Relaxed structures from a DFT study of gaseous GeH2(AsH3); name: (arsine)dihydridogermanium

They can include metastable forms and fragments. An ion may have rearranged or come apart. Learned potentials proposed many of the starting structures.

The neutral form of GeH2(AsH3) (1 As, 1 Ge and 5 H atoms, singlet), relaxed in ωB97X-D3(BJ):
7
pbc="F F F"
Ge -1.816 -0.07 -0.086
H -1.534 -0.557 1.4
H -1.559 1.453 0.286
As 0.685 -0.164 -0.314
H 1.637 0.398 0.707
H 1.285 0.467 -1.538
H 1.303 -1.527 -0.455

The cation of GeH2(AsH3) (1 As, 1 Ge and 5 H atoms, charge +1, doublet), relaxed in ωB97X-D3(BJ):
7
pbc="F F F"
Ge -1.565 0.006 0.057
H -1.782 -0.768 1.358
H -1.822 1.513 0.076
As 0.849 -0.15 -0.291
H 1.716 0.459 0.762
H 1.284 0.5 -1.561
H 1.321 -1.56 -0.402

The anion of GeH2(AsH3) (1 As, 1 Ge and 5 H atoms, charge -1, doublet), relaxed in ωB97X-D3(BJ):
7
pbc="F F F"
Ge -1.391 -0.606 -1.029
H -1.869 -0.352 0.476
H -1.463 0.942 -1.432
As 1.884 0.265 0.305
H 0.92 1.167 1.051
H 0.234 -0.546 -0.67
H 1.683 -0.869 1.299

The neutral form of GeH(AsH3) (1 As, 1 Ge and 4 H atoms, doublet), relaxed in ωB97X-D3(BJ):
6
pbc="F F F"
Ge 0.051 0.089 -2.083
H -1.359 -0.579 -1.746
As 0.261 0.108 0.405
H -0.717 0.879 1.255
H 1.528 0.68 0.978
H 0.235 -1.178 1.191

The cation of GeH(AsH3) (1 As, 1 Ge and 4 H atoms, charge +1, singlet), relaxed in ωB97X-D3(BJ):
6
pbc="F F F"
Ge -0.78 -0.258 -1.904
H -1.882 -0.864 -0.945
As 0.454 0.2 0.295
H -0.277 1.122 1.217
H 1.812 0.814 0.199
H 0.672 -1.015 1.137

The anion of GeH(AsH3) (1 As, 1 Ge and 4 H atoms, charge -1, singlet), relaxed in ωB97X-D3(BJ):
6
pbc="F F F"
Ge 0.172 1.154 -0.589
H 1.15 1.631 0.593
As -0.196 -1.055 0.544
H -1.383 -0.628 1.406
H -1.131 -1.641 -0.512
H 1.388 0.54 -1.442
